Relaxed structures from a DFT study of the gas-phase reaction MoOF4 + Si(NH2)4 → MoO(NHSi(NH2)3)F3 + HF; second reactant: a molecular model of an amino group, surface modeled: silicon nitride

They can include metastable forms and fragments. Learned potentials proposed many of the starting structures.

A free molecule (3 F, 7 H, 1 Mo, 4 N, 1 O and 1 Si atoms, singlet), relaxed in ωB97X-D3(BJ):
17
pbc="F F F"
Mo 0.804 -0.619 -1.768
F 1.516 -1.858 -0.528
F 0.492 1.033 -2.602
F 2.613 -0.167 -1.996
N -0.857 -0.555 -0.792
H -1.674 -1.096 -1.039
Si -0.533 0.209 0.727
N -0.226 -0.774 2.078
H -0.994 -1.107 2.64
H 0.515 -1.459 2.024
N -1.777 1.294 1.108
H -2.322 1.742 0.389
H -1.828 1.773 1.992
N 1.019 0.823 0.18
H 1.84 0.639 0.741
H 1.054 1.769 -0.178
O 0.359 -1.646 -2.977

The reactants' complex (4 F, 8 H, 1 Mo, 4 N, 1 O and 1 Si atoms, singlet), relaxed in ωB97X-D3(BJ):
19
pbc="F F F"
Mo -0.029 -1.784 1.733
F -1.254 -0.535 2.357
F 1.088 -2.681 0.56
F 1.244 -0.428 1.784
F -1.44 -2.842 1.17
O 0.337 -2.557 3.136
N -0.571 1.874 0.443
H -0.421 2.869 0.403
H -0.644 1.543 1.393
Si 0.056 0.863 -0.778
N -0.462 1.55 -2.249
H -1.334 2.045 -2.327
H -0.088 1.266 -3.139
N 1.703 0.49 -1.03
H 2.213 -0.021 -0.325
H 2.293 1.16 -1.498
N -0.634 -0.722 -0.327
H -0.408 -1.42 -1.031
H -1.649 -0.669 -0.275

The reactants' complex (4 F, 8 H, 1 Mo, 4 N, 1 O and 1 Si atoms, singlet), relaxed in ωB97X-D3(BJ):
19
pbc="F F F"
Mo -0.187 -2.068 1.378
F -1.94 -1.502 1.14
F 1.639 -2.22 1.112
F 0.141 -0.423 2.184
F -0.464 -3.358 0.079
O -0.365 -3 2.719
N 0.231 1.809 -2.085
H -0.56 1.955 -2.69
H 1.114 1.925 -2.555
Si 0.088 1 -0.593
N -1.479 1.357 -0.026
H -1.915 0.78 0.677
H -1.797 2.313 0.023
N 0.059 -0.786 -0.632
H -0.704 -1.119 -1.216
H 0.921 -1.144 -1.037
N 1.55 1.332 0.222
H 1.744 0.883 1.105
H 1.926 2.267 0.195

A free molecule (3 F, 7 H, 1 Mo, 4 N, 1 O and 1 Si atoms, singlet), relaxed in ωB97X-V:
17
pbc="F F F"
Mo 0.807 -0.625 -1.789
F 1.53 -1.87 -0.567
F 0.488 1.034 -2.602
F 2.61 -0.167 -2.027
N -0.844 -0.562 -0.788
H -1.667 -1.096 -1.037
Si -0.533 0.209 0.737
N -0.236 -0.765 2.098
H -1.008 -1.101 2.655
H 0.515 -1.441 2.065
N -1.781 1.294 1.104
H -2.325 1.74 0.381
H -1.845 1.771 1.99
N 1.027 0.816 0.19
H 1.845 0.636 0.759
H 1.064 1.766 -0.163
O 0.353 -1.639 -3.004
